Relaxed surfaces of Ni3InSnS2 (R-3m)

Miller indices refer to the conventional cell with roughly a = 5.4 Å, c = 13.3 Å. A slab's termination, or an adsorbate's site, needn't be the most stable one. Unless it was free, the lattice is the bulk crystal's, which may come from another functional.

A (0001) slab (2 In, 6 Ni, 4 S and 2 Sn atoms), relaxed in RPBE with the first 8 atoms held:
14
Lattice="5.536 0 0 -2.768 4.7943 0 0 0 22.6486" pbc="T T F"
In 0 0 5.651
S 0 3.196 6.627
Ni 0 1.598 8.188
Sn 2.768 1.598 8.188
Ni -1.384 3.995 8.188
Ni 1.384 3.995 8.188
S 0 0 9.693
In 0 3.196 10.455
S 2.768 1.598 11.217
Sn 0 0 12.684
Ni -1.349 2.417 12.656
Ni 1.349 2.417 12.656
Ni 0 4.754 12.656
S 0 3.196 14.212

A (0001) slab (2 In, 6 Ni, 4 S and 2 Sn atoms), relaxed in RPBE with the first 8 atoms held:
14
Lattice="5.536 0 0 -2.768 4.7943 0 0 0 22.6486" pbc="T T F"
S 0 3.196 5.937
Sn 0 0 7.464
Ni -1.349 2.417 7.492
Ni 1.349 2.417 7.492
Ni 0 4.754 7.492
S 2.768 1.598 8.931
In 0 3.196 9.693
S 0 0 10.455
Sn 2.768 1.598 11.746
Ni 0 1.616 11.915
Ni -1.369 3.986 11.915
Ni 1.369 3.986 11.915
S 0 3.196 13.497
In 0 0 14.453

A (0001) slab with CO added as an adsorbate (1 C, 2 In, 6 Ni, 1 O, 4 S and 2 Sn atoms), relaxed in RPBE with the first 8 atoms held:
16
Lattice="5.536 0 0 -2.768 4.7943 0 0 0 22.6486" pbc="T T F"
In 0 0 5.651
S 0 3.196 6.627
Ni 0 1.598 8.188
Sn 2.768 1.598 8.188
Ni -1.384 3.995 8.188
Ni 1.384 3.995 8.188
S 0 0 9.693
In 0 3.196 10.455
S 2.768 1.598 11.127
Sn 0 0 12.538
Ni 2.768 0.05 12.785
Ni 1.426 2.372 12.783
Ni 4.109 2.373 12.784
C 2.769 1.597 14.115
S 0 3.196 14.225
O 2.767 1.599 15.298

A (0001) slab with CO added as an adsorbate (1 C, 2 In, 6 Ni, 1 O, 4 S and 2 Sn atoms), relaxed in RPBE with the first 8 atoms held:
16
Lattice="5.536 0 0 -2.768 4.7943 0 0 0 22.6486" pbc="T T F"
S 0 3.196 5.937
Sn 0 0 7.464
Ni -1.349 2.417 7.492
Ni 1.349 2.417 7.492
Ni 0 4.754 7.492
S 2.768 1.598 8.931
In 0 3.196 9.693
S 0 0 10.455
Sn 2.768 1.598 11.746
Ni 0 1.615 11.917
Ni -1.369 3.987 11.918
Ni 1.369 3.987 11.918
S 0 3.197 13.498
In 0 0.006 14.45
O 0 4.4 18.376
C 0 3.342 18.799

A (0001) slab with CO added as an adsorbate (1 C, 2 In, 6 Ni, 1 O, 4 S and 2 Sn atoms), relaxed in RPBE with the first 8 atoms held:
16
Lattice="5.536 0 0 -2.768 4.7943 0 0 0 22.6486" pbc="T T F"
In 0 0 5.651
S 0 3.196 6.627
Ni 0 1.598 8.188
Sn 2.768 1.598 8.188
Ni -1.384 3.995 8.188
Ni 1.384 3.995 8.188
S 0 0 9.693
In 0 3.196 10.455
S 2.764 1.596 11.141
Ni 1.406 2.47 12.602
Ni 0.073 4.777 12.602
Ni 4.017 2.319 12.813
Sn 0.112 0.065 12.961
S 1.02 3.786 14.345
C 3.972 2.294 14.622
O 3.86 2.232 15.768
